Relaxed structures: R32 Ni3S2(10-11) on Pm-3m HoTl(110)

6 cells of Ni3S2(10-11) on 5 of HoTl(110), with [11-2-3] along [1-1-2]; the film is strained by +3.4% and −1.8% in the plane and −0.5% along its normal. The learned potential PET-MAD placed the film on the substrate, for up to three pairs of terminations. DFT then relaxed up to 6 Å on each side of the interface, with the rest of the substrate held and the rest of the film rigid, and the same atoms of each slab alone.

The interface (25 Ho, 54 Ni, 36 S and 25 Tl atoms), relaxed in r2SCAN+rVV10:
140
Lattice="-7.4621 5.2765 0 -3.7311 -10.553 0 0 0 38.4" pbc="T T F"
Tl -5.604 -7.91 7.565
Tl -9.335 -2.633 7.565
Tl -5.604 -2.633 7.565
Tl -1.873 -2.633 7.565
Tl -5.604 2.643 7.565
Ho -3.738 -10.546 7.67
Ho -7.469 -5.269 7.67
Ho -3.738 -5.269 7.67
Ho -7.469 0.007 7.67
Ho -3.738 0.007 7.67
Ho -7.464 -7.91 10.368
Ho -3.733 -7.91 10.368
Tl -9.331 -5.269 10.36
Tl -5.6 -5.269 10.36
Tl -1.869 -5.269 10.36
Ho -7.464 -2.634 10.368
Ho -3.733 -2.634 10.368
Tl -5.6 0.008 10.36
Tl -1.869 0.008 10.36
Ho -7.464 2.643 10.368
Tl -5.597 -7.915 13.034
Ho -7.462 -5.277 13.034
Ho -3.731 -5.277 13.034
Tl -9.328 -2.638 13.034
Tl -5.597 -2.638 13.034
Tl -1.865 -2.638 13.034
Ho -7.462 0 13.034
Ho -3.731 0 13.034
Ho 0 0 13.034
Tl -5.597 2.638 13.034
Ho -3.686 -7.983 15.648
Tl -1.902 -5.204 15.607
Ho -7.506 -2.657 15.638
Ho -7.348 -7.932 15.741
Tl -5.614 -5.259 15.695
Ho -3.805 -2.535 15.679
Tl -5.573 0.073 15.71
Ho -7.447 2.707 15.65
Tl -1.842 -0.004 15.849
Tl -9.247 -5.322 15.902
Tl -2.058 -2.616 18.114
Tl -5.779 -2.512 18.128
Tl -5.373 -8.238 18.2
Tl -9.204 -2.679 18.19
Tl -5.479 2.598 18.182
Ho -3.693 -5.242 18.395
Ho -7.574 0.193 18.357
Ho -7.333 5.015 18.827
Ho -7.162 -5.571 19.037
Ho -4.176 -0.08 19.933
Ni -3.215 -8.364 20.416
Ni -1.35 -3.168 20.608
Ni -6.799 -1.391 20.614
Ni -1.76 1.182 20.552
Ni -9.059 -6.674 20.695
Ni -5.122 -4.856 20.712
S -8.995 -4.471 20.704
S -7.179 -7.933 20.805
S -3.285 -6.191 20.781
S -1.555 -0.97 20.801
S -6.944 0.8 20.782
S -5.072 -2.711 20.863
Ni -5.201 -7.135 21.644
Ni -8.83 -0.162 21.601
Ni -10.869 -5.338 21.724
Ni -7.069 -3.674 21.677
Ni -3.271 -1.916 21.809
Ni -5.22 1.658 21.826
S -4.257 -8.832 22.741
S -6.074 -5.376 22.747
S -2.274 -3.666 22.736
Ni -9.403 -3.557 22.72
S -7.921 -1.883 22.683
Ni -7.547 -7.079 22.795
Ni -3.717 -5.373 22.791
Ni -5.637 -1.859 22.809
S -4.228 -0.104 22.792
Ni -1.934 -0.005 22.801
Ni -7.514 1.696 22.776
S -6.145 3.477 22.781
Ni -3.346 -8.422 24.733
Ni -5.207 -4.918 24.736
Ni -1.474 -3.16 24.749
Ni -7.103 -1.4 24.727
S -7.109 -7.969 24.786
Ni -8.957 -6.649 24.752
S -3.364 -6.231 24.796
S -8.979 -4.445 24.762
S -5.242 -2.723 24.8
S -1.514 -0.955 24.784
Ni -3.359 0.378 24.769
S -7.104 0.801 24.786
Ni -5.239 -7.158 25.764
Ni -10.836 -5.399 25.764
Ni -7.105 -3.641 25.764
Ni -3.374 -1.882 25.764
Ni -8.97 -0.123 25.764
Ni -5.239 1.636 25.764
S -4.277 -8.896 26.742
S -6.143 -5.378 26.742
S -2.411 -3.619 26.742
S -8.008 -1.861 26.742
S -4.277 -0.102 26.742
S -6.143 3.416 26.742
Ni -7.553 -7.111 26.776
Ni -3.822 -5.352 26.776
Ni -9.418 -3.593 26.776
Ni -5.687 -1.834 26.776
Ni -1.956 -0.075 26.776
Ni -7.553 1.684 26.776
Ni -3.425 -8.418 28.702
Ni -9.022 -6.659 28.702
Ni -5.291 -4.901 28.702
Ni -1.56 -3.142 28.702
Ni -7.156 -1.383 28.702
Ni -3.425 0.376 28.702
S -7.13 -7.973 28.773
S -3.399 -6.215 28.773
S -8.995 -4.456 28.773
S -5.264 -2.697 28.773
S -1.533 -0.938 28.773
S -7.13 0.821 28.773
Ni -5.222 -7.138 29.802
Ni -10.818 -5.38 29.802
Ni -7.087 -3.621 29.802
Ni -3.356 -1.862 29.802
Ni -8.953 -0.103 29.802
Ni -5.222 1.656 29.802
Ni -7.56 -6.92 30.63
Ni -3.829 -5.161 30.63
Ni -9.426 -3.402 30.63
Ni -5.694 -1.643 30.63
Ni -1.964 0.115 30.63
Ni -7.56 1.874 30.63
S -4.182 -8.866 30.795
S -6.048 -5.348 30.795
S -2.317 -3.59 30.795
S -7.913 -1.831 30.795
S -4.182 -0.072 30.795
S -6.048 3.446 30.795

The strained slab of R32 Ni3S2(10-11) alone (54 Ni and 36 S atoms), relaxed in r2SCAN+rVV10:
90
Lattice="-7.4621 5.2765 0 -3.7311 -10.553 0 0 0 24" pbc="T T F"
S -7.167 -7.886 6.958
S -3.436 -6.127 6.958
S -9.032 -4.368 6.958
S -5.301 -2.609 6.958
S -1.57 -0.85 6.958
S -7.167 0.908 6.958
Ni -3.265 -8.271 7.12
Ni -8.861 -6.512 7.119
Ni -5.13 -4.754 7.12
Ni -1.399 -2.995 7.12
Ni -6.995 -1.236 7.12
Ni -3.265 0.523 7.12
Ni -5.25 -7.105 7.967
Ni -10.846 -5.346 7.967
Ni -7.115 -3.587 7.967
Ni -3.384 -1.828 7.967
Ni -8.981 -0.069 7.967
Ni -5.25 1.69 7.967
S -4.274 -8.861 8.981
Ni -7.503 -7.111 9.041
Ni -3.772 -5.352 9.041
S -6.14 -5.344 8.981
Ni -9.368 -3.593 9.041
S -2.409 -3.585 8.981
S -8.005 -1.826 8.981
Ni -5.637 -1.834 9.041
S -4.274 -0.067 8.981
Ni -1.906 -0.075 9.041
Ni -7.503 1.684 9.041
S -6.14 3.45 8.981
Ni -3.375 -8.414 10.964
S -7.12 -7.972 11.021
Ni -8.972 -6.655 10.964
S -3.389 -6.214 11.021
Ni -5.241 -4.896 10.964
S -8.986 -4.455 11.021
Ni -1.51 -3.137 10.964
S -5.255 -2.696 11.021
Ni -7.106 -1.379 10.964
S -1.524 -0.937 11.021
Ni -3.375 0.38 10.964
S -7.12 0.822 11.021
Ni -5.258 -7.147 11.993
Ni -10.854 -5.388 11.993
Ni -7.123 -3.629 11.993
Ni -3.392 -1.87 11.993
Ni -8.989 -0.111 11.993
Ni -5.258 1.647 11.993
S -4.296 -8.885 12.971
Ni -7.572 -7.099 13.005
S -6.161 -5.367 12.971
Ni -3.841 -5.34 13.005
Ni -9.437 -3.581 13.005
S -2.43 -3.608 12.971
S -8.027 -1.849 12.971
Ni -5.706 -1.823 13.005
S -4.295 -0.09 12.971
Ni -1.975 -0.064 13.005
Ni -7.572 1.695 13.005
S -6.161 3.427 12.971
Ni -3.444 -8.407 14.931
Ni -9.041 -6.648 14.931
Ni -5.309 -4.889 14.931
Ni -1.578 -3.13 14.931
Ni -7.175 -1.372 14.931
Ni -3.444 0.387 14.931
S -7.149 -7.962 15.002
S -3.417 -6.203 15.002
S -9.014 -4.444 15.002
S -5.283 -2.686 15.002
S -1.552 -0.927 15.002
S -7.149 0.832 15.002
Ni -5.24 -7.127 16.031
Ni -10.837 -5.368 16.031
Ni -7.106 -3.609 16.031
Ni -3.375 -1.851 16.031
Ni -8.971 -0.092 16.031
Ni -5.24 1.667 16.031
Ni -7.579 -6.909 16.859
Ni -3.848 -5.15 16.859
Ni -9.444 -3.391 16.859
Ni -5.713 -1.632 16.859
Ni -1.982 0.127 16.859
Ni -7.579 1.886 16.859
S -4.201 -8.855 17.024
S -6.066 -5.337 17.024
S -2.335 -3.578 17.024
S -7.932 -1.819 17.024
S -4.201 -0.061 17.024
S -6.066 3.457 17.024
